Relaxed surfaces of KInClF3 (Cmcm)

Miller indices refer to the conventional cell with roughly a = 4.3 Å, b = 13.7 Å, c = 9.3 Å. A slab's termination, or an adsorbate's site, needn't be the most stable one. Unless it was free, the lattice is the bulk crystal's, which may come from another functional.

A (010) slab (4 Cl, 12 F, 4 In and 4 K atoms), relaxed in r2SCAN+rVV10:
24
Lattice="4.2085 0 0 0 9.1977 0 0 0 26.8469" pbc="T T F"
K 0 6.898 8.103
F 2.104 5.404 8.305
F 2.104 8.392 8.305
Cl 2.104 2.299 8.97
In 2.104 0.067 10.126
In 2.104 4.532 10.126
F 0 4.624 10.133
F 0 9.172 10.133
Cl 2.104 6.898 11.162
F 2.104 0.815 11.996
F 2.104 3.784 11.996
K 0 2.299 12.603
K 2.104 6.898 14.244
F 0 5.414 14.851
F 0 8.382 14.851
Cl 0 2.299 15.685
F 2.104 0.025 16.714
F 2.104 4.573 16.714
In 0 4.666 16.721
In 0 9.13 16.721
Cl 0 6.898 17.877
F 0 0.806 18.542
F 0 3.793 18.542
K 2.104 2.299 18.744

A (010) slab (6 Cl, 18 F, 6 In and 6 K atoms), relaxed in r2SCAN+rVV10 with the first 14 atoms held:
36
Lattice="4.2085 0 0 0 9.1977 0 0 0 33.4036" pbc="T T F"
K 0 2.299 12.51
K 2.104 6.898 14.337
F 0 5.4 14.854
F 0 8.397 14.854
Cl 0 2.299 15.607
In 0 0 16.702
F 2.104 0 16.702
In 0 4.599 16.702
F 2.104 4.599 16.702
Cl 0 6.898 17.796
F 0 0.801 18.549
F 0 3.798 18.549
K 2.104 2.299 19.067
K 0 6.898 20.893
K 0 6.898 8.093
F 2.104 5.413 8.309
F 2.104 8.384 8.309
Cl 2.104 2.299 8.993
In 2.104 0.051 10.133
In 2.104 4.548 10.133
F 0 4.623 10.135
F 0 9.174 10.135
Cl 2.104 6.898 11.196
F 2.104 0.812 11.996
F 2.104 3.786 11.996
F 2.104 5.411 21.408
F 2.104 8.385 21.408
Cl 2.104 2.299 22.208
F 0 0.024 23.269
F 0 4.575 23.269
In 2.104 4.65 23.27
In 2.104 9.147 23.27
Cl 2.104 6.898 24.411
F 2.104 0.814 25.095
F 2.104 3.785 25.095
K 0 2.299 25.311
